Relaxed structures from a DFT study of interstitial H in amorphous In-Ga-Zn oxide (In:Ga:Zn = 3:1:2)

They can include metastable forms and reference structures, such as a clean host or a free molecule. Learned potentials proposed many of the starting structures, and made any amorphous part.

A periodic cell (Ga12HIn36O96Zn24, charge +1), relaxed in r2SCAN:
169
Lattice="13.0442 0 0 0 13.0442 0 0 0 13.0442" pbc="T T T"
O 3.386 0.054 0.105
O 11.762 9.928 0.127
O 5.976 1.483 0.191
O 8.921 9.65 0.217
In 2.218 11.361 0.514
O 8.935 1.738 0.551
In 7.596 0.17 0.824
Ga 12.196 1.402 0.792
O 1.219 7.968 0.751
O 0.938 1.683 0.86
O 9.676 4.27 0.976
O 8.266 6.908 1.036
In 10.276 11.207 1.039
O 11.745 12.734 1.202
O 6.331 4.402 1.332
O 3.689 5.617 1.291
Ga 7.948 8.642 1.405
O 6.095 8.966 1.445
O 3.502 2.411 1.55
O 4.177 11.238 1.582
Zn 5.305 6.996 1.684
In 10.097 6.129 1.847
In 4.512 0.484 1.859
In 12.792 9.07 1.851
Ga 9.535 2.744 1.994
Zn 4.468 3.998 2.144
O 8.739 12.049 2.11
In 2.222 6.887 2.231
O 11.368 2.33 2.267
O 1.126 11.019 2.281
O 11.2 7.774 2.546
O 6.37 0.203 2.69
In 1.864 1.833 2.769
O 11.327 10.406 2.793
O 3.85 8.011 2.906
In 4.646 9.894 3.009
O 8.449 9.161 3.093
In 12.34 12.158 3.136
O 11.575 5.185 3.236
O 8.332 2.828 3.329
In 7.233 4.73 3.342
O 0.943 3.563 3.401
Ga 12.135 3.496 3.513
O 5.954 6.525 3.522
O 0.828 8.039 3.499
O 3.362 0.555 3.747
O 5.504 3.434 3.737
O 8.798 6.068 3.667
O 0.693 0.44 3.846
In 7.788 11.393 3.778
O 2.798 5.631 3.89
Zn 2.191 11.97 3.851
Zn 10.243 9.304 4.011
In 6.775 1.683 4.127
In 12.246 6.873 4.222
In 7.107 8.097 4.322
O 6.188 10.21 4.326
O 3.313 10.48 4.512
Ga 1.748 4.46 4.816
Zn 1.824 9.193 4.75
In 4.111 6.943 4.904
O 11.281 12.666 4.855
O 7.854 0.057 5.081
O 11.973 2.955 5.266
O 9.136 10.606 5.259
Zn 4.811 3.932 5.441
O 11.435 8.46 5.364
O 2.929 3.28 5.596
O 7.5 4.389 5.643
Zn 8.877 5.836 5.609
O 0.42 5.505 5.698
O 0.916 10.745 5.697
In 12.521 1.021 5.761
O 5.582 1.667 5.942
O 5.436 8.278 5.893
In 3.406 1.25 6.013
O 2.604 7.961 5.986
O 8.094 7.707 6.057
In 9.64 12.604 6.162
In 4.611 10.229 6.256
O 4.874 5.579 6.434
Zn 12.576 9.675 6.513
O 1.344 0.612 6.557
Zn 12.036 4.361 6.589
Zn 6.559 13.033 6.638
O 10.525 5.709 6.694
O 3.594 12.153 6.701
Zn 1.251 6.934 6.891
Ga 1.716 11.867 6.916
In 8.286 9.79 7.017
Zn 11.004 7.558 7.135
O 10.959 0.827 7.248
O 6.326 11.18 7.152
In 7.224 3.202 7.278
In 6.403 7.057 7.406
H 11.649 11.906 7.463
O 7.812 1.195 7.593
O 12.866 8.074 7.643
O 12.145 11.169 7.864
O 9.254 11.511 7.941
O 9.839 8.715 8.088
O 3.645 1.51 8.199
Zn 4.065 5.328 8.187
Zn 10.195 2.201 8.253
O 8.136 6.14 8.287
O 4.037 9.745 8.339
O 11.525 3.828 8.41
Ga 9.94 5.118 8.423
O 2.288 6.38 8.416
O 8.879 3.598 8.578
O 7.172 8.78 8.557
Zn 3.761 12.717 8.627
O 6.025 4.07 8.764
Zn 3.319 8.002 8.802
O 1.731 11.824 8.787
O 5.025 6.926 9.096
In 5.87 10.381 9.213
In 10.532 10.405 9.215
O 0.131 1.348 9.291
O 3.165 3.998 9.251
Zn 13.015 12.513 9.347
In 2.033 2.145 9.414
Ga 8.703 7.699 9.409
In 7.845 0.539 9.526
O 10.315 6.498 9.642
Zn 0.108 8.098 9.565
Zn 7.398 4.983 9.836
In 4.812 2.915 10
O 7.33 11.689 9.96
In 1.734 5.334 10.189
O 1.91 8.683 10.173
O 4.362 11.799 10.195
O 9.559 1.45 10.33
In 12.205 2.861 10.319
O 6.155 1.37 10.373
In 2.59 10.62 10.359
O 13.029 6.4 10.538
O 11.899 9.295 10.469
O 11.466 12.031 10.489
O 9.171 9.282 10.573
O 1.038 3.474 10.827
O 7.69 6.731 10.792
Zn 5.876 7.514 10.782
O 3.351 1.626 11.024
O 10.891 4.188 11.139
Ga 11.36 5.951 11.101
O 6.084 9.436 11.202
Ga 10.473 0.235 11.42
O 2.87 6.343 11.59
In 7.915 10.657 11.629
Zn 12.615 10.726 11.61
In 4.975 0.212 11.666
O 1.225 11.58 11.702
O 7.597 4.061 11.768
O 4.809 3.928 11.933
O 11.468 1.658 12.139
In 9.458 3.164 12.143
Zn 2.099 8.063 12.079
In 10.503 8.628 12.068
O 3.199 9.8 12.377
O 9.288 12.228 12.357
Ga 4.181 5.55 12.531
Zn 7.479 5.963 12.639
O 10.836 6.734 12.671
O 5.578 6.763 12.664
O 6.379 11.831 12.723
Zn 2.516 1.86 12.767
Ga 6.275 3.287 12.913
In 5.15 10.096 12.972

A periodic cell (Ga12HIn36O96Zn24, charge +1), relaxed in HSE06:
169
Lattice="13.0442 0 0 0 13.0442 0 0 0 13.0442" pbc="T T T"
O 3.39 0.048 0.121
O 11.744 9.927 0.127
O 5.975 1.492 0.188
O 8.909 9.655 0.202
In 2.242 11.344 0.522
O 8.917 1.753 0.563
In 7.579 0.182 0.828
Ga 12.174 1.399 0.792
O 1.234 7.977 0.765
O 0.915 1.683 0.861
O 9.695 4.268 1.007
O 8.289 6.915 1.032
In 10.26 11.208 1.032
O 11.714 12.738 1.213
O 6.329 4.398 1.349
O 3.702 5.638 1.3
Ga 7.952 8.643 1.399
O 6.098 8.967 1.432
O 3.487 2.407 1.562
O 4.195 11.233 1.581
Zn 5.319 6.998 1.694
In 12.782 9.055 1.835
In 4.503 0.491 1.869
In 10.091 6.124 1.877
Ga 9.526 2.739 2.016
Zn 4.465 3.993 2.146
O 8.697 12.018 2.085
In 2.238 6.904 2.239
O 11.36 2.335 2.269
O 1.132 11.02 2.268
O 11.21 7.762 2.544
O 6.359 0.235 2.685
In 1.843 1.817 2.76
O 11.328 10.398 2.772
O 3.86 8.015 2.924
In 4.643 9.895 3.006
O 8.447 9.13 3.091
In 12.338 12.142 3.118
O 11.616 5.193 3.229
O 8.315 2.814 3.337
O 0.952 3.546 3.405
In 7.225 4.721 3.354
Ga 12.146 3.499 3.503
O 5.976 6.541 3.535
O 0.83 8.04 3.487
O 3.332 0.545 3.72
O 5.507 3.444 3.746
O 8.821 5.994 3.665
O 0.669 0.431 3.824
In 7.796 11.395 3.782
Zn 2.188 11.96 3.841
O 2.794 5.641 3.892
Zn 10.25 9.286 3.996
In 6.762 1.684 4.136
In 12.268 6.874 4.21
In 7.081 8.133 4.33
O 6.195 10.215 4.295
O 3.33 10.476 4.516
Ga 1.752 4.457 4.809
Zn 1.843 9.181 4.752
O 11.287 12.634 4.841
In 4.117 6.938 4.913
O 7.866 0.055 5.078
O 11.979 2.941 5.248
O 9.124 10.59 5.244
O 11.445 8.436 5.358
Zn 4.806 3.923 5.453
O 2.925 3.274 5.595
Zn 8.857 5.826 5.614
In 12.503 1.006 5.731
O 7.489 4.359 5.659
O 0.425 5.488 5.699
O 0.929 10.718 5.709
O 5.542 1.63 5.909
O 5.425 8.293 5.89
In 3.379 1.249 6.026
O 8.076 7.707 6.041
O 2.6 7.932 5.976
In 9.651 12.578 6.139
In 4.613 10.242 6.262
O 4.879 5.585 6.437
O 1.317 0.587 6.526
Zn 12.585 9.657 6.519
Zn 12.024 4.341 6.576
Zn 6.557 13.04 6.628
O 10.518 5.691 6.697
O 3.577 12.155 6.698
Zn 1.256 6.914 6.902
Ga 1.708 11.858 6.916
In 8.305 9.777 7.012
Zn 11.013 7.54 7.131
O 6.324 11.182 7.14
O 10.936 0.831 7.204
In 7.235 3.224 7.311
In 6.401 7.083 7.406
H 11.638 11.881 7.449
O 7.757 1.217 7.622
O 12.87 8.061 7.647
O 12.148 11.167 7.859
O 9.289 11.472 7.901
O 9.846 8.7 8.085
O 3.589 1.506 8.198
Zn 4.078 5.346 8.204
Zn 10.186 2.176 8.273
O 8.124 6.149 8.273
O 4.064 9.758 8.33
O 11.514 3.803 8.411
Ga 9.951 5.104 8.42
O 2.299 6.389 8.434
O 7.183 8.796 8.545
O 8.876 3.607 8.597
Zn 3.723 12.715 8.63
O 6.027 4.06 8.791
Zn 3.329 8.021 8.808
O 1.723 11.81 8.788
O 5.038 6.949 9.091
In 5.884 10.399 9.201
In 10.54 10.393 9.207
O 0.143 1.363 9.322
O 3.179 4.011 9.274
Zn 13.003 12.531 9.318
In 2.036 2.17 9.438
Ga 8.71 7.694 9.394
In 7.803 0.574 9.55
O 10.309 6.476 9.635
Zn 0.12 8.11 9.573
Zn 7.418 4.986 9.833
O 7.346 11.704 9.938
In 4.807 2.941 10.041
In 1.744 5.354 10.198
O 1.928 8.704 10.181
O 4.352 11.81 10.201
O 9.559 1.422 10.288
In 12.208 2.877 10.321
O 6.119 1.378 10.389
In 2.589 10.636 10.38
O 13.031 6.399 10.523
O 11.896 9.303 10.466
O 11.469 12.033 10.48
O 9.177 9.293 10.563
O 1.029 3.506 10.805
O 7.701 6.736 10.78
Zn 5.9 7.538 10.78
O 3.343 1.645 11.042
Ga 11.366 5.958 11.094
O 10.904 4.189 11.157
O 6.098 9.464 11.193
Ga 10.466 0.235 11.398
O 2.87 6.338 11.611
In 7.925 10.676 11.611
Zn 12.597 10.74 11.617
In 4.956 0.221 11.676
O 1.233 11.545 11.735
O 7.622 4.061 11.793
O 4.83 3.943 11.953
O 11.443 1.66 12.14
Zn 2.127 8.074 12.091
In 10.495 8.639 12.058
In 9.484 3.195 12.191
O 9.293 12.232 12.35
O 3.232 9.807 12.385
Ga 4.195 5.562 12.544
Zn 7.493 5.982 12.631
O 10.838 6.755 12.646
O 5.591 6.766 12.656
O 6.383 11.849 12.705
Zn 2.512 1.856 12.792
Ga 6.292 3.293 12.928
In 5.177 10.112 12.97

A periodic cell (Ga12HIn36O96Zn24, charge +1), relaxed in r2SCAN:
169
Lattice="13.0442 0 0 0 13.0442 0 0 0 13.0442" pbc="T T T"
O 11.777 9.958 0.082
O 3.417 0.06 0.169
O 8.94 9.662 0.199
O 5.982 1.486 0.252
O 8.967 1.71 0.55
In 2.252 11.358 0.54
O 1.236 7.989 0.739
Ga 12.236 1.397 0.758
In 7.601 0.171 0.89
O 0.971 1.676 0.936
O 9.658 4.262 0.973
O 8.251 6.922 1.028
In 10.302 11.215 1.046
O 11.794 12.728 1.187
O 6.366 4.467 1.315
O 3.681 5.627 1.314
Ga 7.972 8.664 1.392
O 6.117 8.972 1.453
O 3.524 2.413 1.61
O 4.212 11.243 1.629
Zn 5.319 7.006 1.695
In 10.076 6.139 1.814
In 12.764 9.026 1.789
In 4.568 0.512 1.916
Ga 9.543 2.727 1.992
O 8.745 12.007 2.122
O 11.389 2.34 2.219
Zn 4.486 4.029 2.161
In 2.239 6.918 2.233
O 1.229 11.085 2.347
O 11.178 7.787 2.531
O 6.41 0.232 2.764
In 1.905 1.859 2.849
O 11.397 10.397 2.77
O 3.868 8.038 2.911
In 4.739 9.898 3.04
O 11.61 5.236 3.133
O 8.489 9.143 3.082
In 12.474 12.13 3.081
O 8.352 2.807 3.336
In 7.244 4.7 3.35
O 0.947 3.597 3.381
Ga 12.145 3.551 3.412
O 5.949 6.508 3.526
O 0.827 8.055 3.464
O 5.529 3.42 3.694
O 8.792 6.072 3.66
O 3.421 0.577 3.843
O 0.731 0.481 3.931
O 2.791 5.656 3.9
Zn 10.297 9.236 3.945
In 7.896 11.42 3.877
Zn 2.308 11.97 3.865
In 12.267 6.871 4.201
In 6.855 1.654 4.272
In 7.155 8.047 4.284
O 6.285 10.186 4.357
O 3.372 10.458 4.539
Zn 1.832 9.196 4.718
O 11.256 12.688 4.673
Ga 1.746 4.475 4.811
In 4.119 6.945 4.909
O 7.92 0.035 5.168
O 11.889 3.053 5.171
O 9.24 10.475 5.291
Zn 4.843 3.914 5.423
O 11.466 8.425 5.351
O 2.899 3.241 5.54
In 12.369 1.116 5.565
Zn 8.871 5.792 5.603
O 0.905 10.75 5.646
O 7.51 4.373 5.652
O 0.412 5.511 5.687
O 5.441 8.26 5.904
In 3.573 1.292 6.032
O 5.608 2.044 6.024
O 2.594 7.973 5.975
O 8.06 7.645 6.059
In 4.612 10.201 6.271
O 4.839 5.559 6.445
In 10.243 12.092 6.356
Zn 12.566 9.675 6.544
Zn 12.008 4.394 6.561
O 1.106 0.614 6.658
O 10.502 5.719 6.69
O 3.52 12.209 6.675
Zn 1.248 6.944 6.886
Ga 1.691 11.797 6.906
Zn 7.339 12.632 6.944
In 8.214 9.64 6.985
Zn 11.003 7.558 7.123
O 11.027 0.844 7.232
O 6.335 11.028 7.192
In 7.095 3.19 7.288
In 6.359 7.005 7.419
H 0.882 0.973 7.556
O 12.861 8.056 7.647
O 11.817 11.132 7.626
O 7.863 1.25 7.766
O 9.007 11.478 7.923
Zn 9.971 2.149 8.047
O 9.794 8.669 8.079
O 3.506 1.492 8.19
Zn 4.024 5.329 8.205
O 11.449 3.803 8.334
O 8.1 6.125 8.305
O 3.997 9.779 8.332
Ga 9.898 5.105 8.407
O 2.263 6.385 8.424
O 8.811 3.604 8.562
O 7.131 8.717 8.607
Zn 3.727 12.717 8.616
O 1.535 11.782 8.735
O 5.973 4.099 8.813
Zn 3.289 8.024 8.818
Zn 12.615 12.542 8.855
O 0.166 1.328 9.099
O 4.973 6.937 9.115
In 5.846 10.361 9.243
In 10.474 10.379 9.159
O 3.138 4.015 9.316
Ga 8.668 7.669 9.43
In 2.021 2.16 9.546
O 10.28 6.471 9.646
Zn 0.086 8.125 9.566
In 7.786 0.658 9.724
Zn 7.4 4.964 9.855
O 7.237 11.773 10.007
In 4.784 3.007 10.114
In 12.103 2.806 10.153
In 1.67 5.351 10.194
O 1.893 8.717 10.171
O 4.289 11.828 10.193
O 9.54 1.509 10.431
O 11.878 9.338 10.439
In 2.483 10.688 10.35
O 11.389 12.06 10.368
O 6.072 1.438 10.474
O 12.992 6.438 10.549
O 9.145 9.29 10.556
O 0.896 3.489 10.754
O 7.667 6.71 10.824
Zn 5.871 7.521 10.779
O 3.333 1.661 11.108
O 10.893 4.161 11.124
Ga 11.334 5.93 11.102
O 6.088 9.451 11.215
Ga 10.485 0.234 11.429
Zn 12.575 10.824 11.528
O 2.817 6.337 11.608
In 7.918 10.684 11.625
In 4.949 0.194 11.71
O 7.573 4.032 11.77
O 1.209 11.595 11.779
O 4.782 3.945 12.027
In 10.514 8.649 12.034
O 11.559 1.613 12.087
In 9.454 3.162 12.14
Zn 2.111 8.098 12.065
O 3.211 9.825 12.373
O 9.307 12.221 12.36
Ga 4.147 5.586 12.553
Zn 7.426 5.944 12.674
O 5.538 6.801 12.669
O 10.824 6.751 12.661
O 6.382 11.844 12.752
Zn 2.544 1.856 12.868
Ga 6.278 3.284 12.957
In 5.156 10.097 12.993

A periodic cell (Ga12HIn36O96Zn24, charge +1), relaxed in HSE06:
169
Lattice="13.0442 0 0 0 13.0442 0 0 0 13.0442" pbc="T T T"
O 11.749 9.94 0.092
O 3.424 0.06 0.168
O 5.983 1.498 0.224
O 8.927 9.659 0.197
In 2.28 11.354 0.547
O 8.955 1.708 0.556
Ga 12.218 1.387 0.766
O 1.242 7.995 0.751
In 7.586 0.178 0.895
O 0.952 1.67 0.935
O 9.669 4.251 0.972
O 8.271 6.923 1.023
In 10.289 11.211 1.058
O 11.773 12.724 1.211
O 6.355 4.465 1.326
O 3.69 5.655 1.32
Ga 7.977 8.658 1.4
O 6.12 8.974 1.446
O 3.506 2.415 1.609
O 4.233 11.25 1.627
Zn 5.331 7.008 1.702
In 10.068 6.114 1.835
In 12.727 8.972 1.766
In 4.56 0.539 1.904
Ga 9.533 2.725 1.996
O 8.705 11.974 2.109
O 11.381 2.346 2.217
Zn 4.478 4.03 2.158
In 2.251 6.938 2.244
O 1.272 11.135 2.35
O 11.168 7.763 2.533
O 6.392 0.286 2.736
In 1.887 1.847 2.836
O 11.415 10.378 2.754
O 3.873 8.049 2.929
In 4.735 9.905 3.032
O 11.66 5.244 3.112
O 8.489 9.109 3.094
In 12.498 12.104 3.072
O 8.333 2.801 3.327
O 0.959 3.584 3.386
Ga 12.158 3.553 3.399
In 7.235 4.697 3.351
O 5.972 6.532 3.537
O 0.821 8.057 3.452
O 8.825 5.987 3.65
O 5.525 3.44 3.699
O 3.413 0.6 3.831
O 0.712 0.492 3.921
O 2.788 5.671 3.902
Zn 10.304 9.227 3.945
In 7.911 11.428 3.891
Zn 2.347 11.981 3.855
In 12.281 6.87 4.194
In 6.836 1.671 4.265
In 7.113 8.099 4.304
O 6.289 10.203 4.326
O 3.394 10.46 4.547
Zn 1.846 9.195 4.718
O 11.29 12.622 4.679
Ga 1.753 4.476 4.805
In 4.117 6.952 4.917
O 7.868 0.045 5.141
O 11.891 3.041 5.148
O 9.238 10.481 5.294
Zn 4.848 3.93 5.432
O 11.478 8.405 5.351
In 12.346 1.105 5.533
O 2.902 3.254 5.554
Zn 8.844 5.783 5.601
O 7.494 4.347 5.662
O 0.413 5.497 5.685
O 0.92 10.723 5.675
O 5.43 8.282 5.898
In 3.578 1.312 6.035
O 5.598 2.054 6.021
O 8.045 7.656 6.044
O 2.579 7.948 5.962
In 4.63 10.229 6.272
O 4.847 5.585 6.45
In 10.304 12.047 6.376
Zn 11.989 4.377 6.543
Zn 12.589 9.652 6.568
O 1.043 0.593 6.668
O 10.488 5.706 6.689
O 3.505 12.233 6.655
Zn 1.249 6.923 6.896
Ga 1.686 11.809 6.906
Zn 7.383 12.63 6.936
In 8.235 9.636 6.992
Zn 11.007 7.541 7.121
O 10.987 0.85 7.17
O 6.356 11.03 7.183
In 7.078 3.186 7.299
In 6.356 7.034 7.417
H 0.827 0.962 7.559
O 12.861 8.037 7.661
O 11.842 11.117 7.66
O 7.852 1.253 7.783
O 9.039 11.453 7.911
Zn 9.947 2.149 8.011
O 9.803 8.662 8.083
O 3.449 1.488 8.172
Zn 4.037 5.346 8.219
O 11.425 3.774 8.324
O 8.087 6.136 8.288
O 4.033 9.797 8.316
Ga 9.892 5.092 8.397
O 2.274 6.396 8.44
O 8.792 3.609 8.561
O 7.142 8.729 8.6
Zn 3.685 12.717 8.616
O 1.569 11.778 8.743
O 5.966 4.083 8.826
Zn 3.302 8.045 8.814
Zn 12.664 12.515 8.918
O 0.159 1.326 9.12
O 4.986 6.96 9.109
In 5.867 10.379 9.234
In 10.485 10.363 9.169
O 3.145 4.024 9.325
Ga 8.671 7.661 9.416
In 2.014 2.181 9.534
O 10.268 6.443 9.641
Zn 0.095 8.126 9.583
In 7.761 0.68 9.738
Zn 7.403 4.965 9.84
O 7.261 11.782 9.996
In 12.1 2.813 10.147
In 4.772 3.024 10.142
In 1.68 5.364 10.197
O 1.912 8.735 10.18
O 4.282 11.837 10.196
O 6.027 1.429 10.442
In 2.498 10.693 10.379
O 11.391 12.05 10.386
O 9.508 1.495 10.462
O 12.989 6.422 10.533
O 11.873 9.33 10.451
O 9.147 9.294 10.554
O 0.887 3.51 10.71
O 7.671 6.71 10.807
Zn 5.89 7.544 10.778
O 3.31 1.675 11.102
O 10.898 4.148 11.133
Ga 11.334 5.921 11.094
O 6.096 9.477 11.208
Ga 10.476 0.229 11.434
O 2.812 6.33 11.625
In 7.928 10.697 11.619
Zn 12.561 10.813 11.558
In 4.936 0.205 11.706
O 7.585 4.03 11.782
O 1.214 11.553 11.803
O 4.788 3.959 12.037
In 10.493 8.646 12.034
O 11.552 1.6 12.092
In 9.457 3.156 12.149
Zn 2.135 8.104 12.077
O 3.243 9.83 12.391
O 9.32 12.205 12.37
Ga 4.156 5.598 12.563
O 10.831 6.76 12.64
Zn 7.441 5.959 12.659
O 5.549 6.801 12.659
O 6.386 11.864 12.733
Zn 2.527 1.851 12.869
Ga 6.285 3.296 12.962
In 5.184 10.117 12.993

A periodic cell (Ga12HIn36O96Zn24, charge +1), relaxed in r2SCAN:
169
Lattice="13.0442 0 0 0 13.0442 0 0 0 13.0442" pbc="T T T"
O 11.771 9.965 0.083
O 3.343 0.092 0.215
O 8.928 9.653 0.206
O 5.927 1.474 0.287
O 8.889 1.724 0.548
In 2.247 11.332 0.542
O 1.231 7.99 0.73
Ga 12.207 1.403 0.758
In 7.563 0.158 0.889
O 0.914 1.819 0.93
O 9.693 4.244 0.968
O 8.262 6.901 1.038
In 10.284 11.219 1.027
O 11.794 12.728 1.164
O 6.377 4.431 1.289
O 3.698 5.637 1.309
Ga 7.97 8.642 1.404
O 6.111 8.96 1.456
O 3.496 2.456 1.596
O 4.214 11.243 1.593
Zn 5.332 6.996 1.689
In 10.12 6.135 1.782
In 12.786 9.073 1.8
In 4.553 0.536 1.928
Ga 9.497 2.719 1.982
O 8.742 12.02 2.117
O 11.349 2.312 2.237
Zn 4.512 4.029 2.15
In 2.235 6.929 2.218
O 1.176 11.008 2.317
O 11.185 7.798 2.53
O 6.403 0.225 2.782
In 1.912 1.834 2.816
O 11.348 10.411 2.77
O 3.879 8.02 2.927
O 11.806 5.255 3.023
In 4.699 9.911 3.022
O 8.465 9.122 3.1
In 12.435 12.126 3.069
Ga 12.135 3.543 3.346
In 7.276 4.698 3.331
O 8.395 2.783 3.396
O 6 6.514 3.52
O 0.838 8.075 3.464
O 8.941 5.907 3.632
O 0.858 3.34 3.747
O 5.556 3.439 3.692
O 0.764 0.41 3.845
O 3.429 0.596 3.823
O 2.731 5.632 3.874
In 7.888 11.456 3.876
Zn 2.266 11.992 3.894
Zn 10.276 9.235 3.953
In 12.279 6.9 4.184
In 6.838 1.654 4.288
In 7.056 8.149 4.317
O 6.249 10.247 4.338
O 3.355 10.483 4.526
Zn 1.824 9.221 4.736
O 11.343 12.771 4.716
Ga 1.784 4.468 4.899
In 4.102 6.926 4.892
O 7.955 0.058 5.187
H 10.689 2.752 5.23
O 11.626 3 5.156
O 9.249 10.513 5.277
Zn 4.913 3.922 5.448
O 11.481 8.442 5.35
Zn 8.859 5.818 5.585
In 12.613 1.031 5.689
O 2.983 3.339 5.676
O 7.523 4.365 5.665
O 0.391 5.468 5.729
O 0.943 10.778 5.69
O 2.57 7.936 5.938
O 5.414 8.284 5.88
O 5.606 2.042 6.031
O 8.055 7.659 6.024
In 3.511 1.322 6.095
In 4.622 10.243 6.266
In 10.238 12.172 6.338
O 4.869 5.598 6.439
O 1.396 0.678 6.55
Zn 12.591 9.718 6.568
Zn 12.055 4.481 6.681
O 10.494 5.73 6.692
O 3.632 12.192 6.72
Zn 1.245 6.963 6.91
Ga 1.757 11.902 6.898
In 8.242 9.663 6.984
Zn 7.348 12.636 6.961
Zn 11.007 7.576 7.114
O 11.023 0.953 7.156
O 6.379 11.007 7.184
In 7.103 3.18 7.304
In 6.359 7.019 7.408
O 12.86 8.077 7.65
O 11.83 11.192 7.62
O 7.854 1.247 7.801
O 9.037 11.507 7.91
O 9.806 8.691 8.071
Zn 9.981 2.13 8.186
Zn 4.025 5.314 8.189
O 3.65 1.502 8.284
O 8.098 6.135 8.295
O 4.02 9.763 8.333
O 11.444 3.822 8.362
Ga 9.865 5.125 8.409
O 2.272 6.39 8.427
O 8.798 3.618 8.605
O 7.147 8.711 8.595
Zn 3.797 12.7 8.638
O 1.586 11.818 8.739
O 5.95 4.083 8.81
Zn 3.306 8.016 8.838
Zn 12.688 12.554 8.843
O 4.985 6.924 9.112
In 10.495 10.402 9.15
O 0.065 1.315 9.245
O 3.083 3.979 9.234
In 5.857 10.339 9.243
In 1.963 2.081 9.447
Ga 8.669 7.677 9.43
O 10.284 6.495 9.634
Zn 0.095 8.116 9.574
In 7.741 0.652 9.757
Zn 7.379 4.947 9.854
In 4.714 2.936 10.033
O 7.256 11.747 9.983
In 12.121 2.842 10.226
In 1.687 5.317 10.187
O 1.899 8.713 10.169
O 4.311 11.803 10.231
In 2.488 10.686 10.343
O 9.546 1.489 10.371
O 11.884 9.332 10.435
O 11.409 12.05 10.369
O 12.999 6.409 10.522
O 9.153 9.297 10.549
O 6.071 1.457 10.563
O 0.945 3.459 10.778
O 7.68 6.694 10.821
Zn 5.88 7.497 10.78
O 3.273 1.626 11.081
O 10.87 4.186 11.124
Ga 11.334 5.947 11.087
O 6.105 9.428 11.213
Ga 10.486 0.226 11.394
Zn 12.58 10.821 11.527
O 2.823 6.323 11.601
In 7.917 10.678 11.622
In 4.883 0.204 11.745
O 7.575 4.018 11.764
O 1.216 11.584 11.778
O 4.764 3.922 11.972
In 10.515 8.658 12.031
O 11.468 1.647 12.122
In 9.452 3.15 12.138
Zn 2.12 8.086 12.059
O 9.299 12.23 12.342
O 3.216 9.807 12.369
Ga 4.155 5.562 12.54
Zn 7.435 5.921 12.677
O 5.549 6.775 12.662
O 10.835 6.759 12.656
O 6.371 11.842 12.736
Zn 2.484 1.892 12.828
Ga 6.252 3.258 12.909
In 5.162 10.082 12.978
